Relaxed point defects in Tm5Pd2Sb (I4/mcm)

Each is one defect in a periodic cell, named by the atoms that it adds and removes. Nearby atoms may have rearranged, and its site needn't be the most stable one. Unless it was free, the lattice is the bulk crystal's, which may come from another functional.

One interstitial H atom (HPd4Sb2Tm10), relaxed in r2SCAN with the lattice free:
17
Lattice="-7.5536 0 0 0 -7.5536 0 3.7768 3.7768 6.8109" pbc="T T T"
Pd -2.73 -6.517 0.012
Pd -4.811 -1.044 0.012
Tm -4.952 -6.376 1.947
Tm -1.165 -4.952 1.924
Tm -6.376 -2.609 1.924
Tm -2.59 -1.185 1.947
Sb -3.771 -3.781 3.405
H -3.771 -0.004 3.405
Sb 0.006 -0.004 3.405
Tm -1.165 -2.609 4.886
Tm 2.602 -1.185 4.862
Tm -2.59 1.178 4.862
Tm 1.177 2.602 4.886
Pd -2.73 -1.044 6.798
Tm 0.006 -0.004 6.81
Pd 2.743 1.037 6.798
Tm -3.771 3.773 6.81
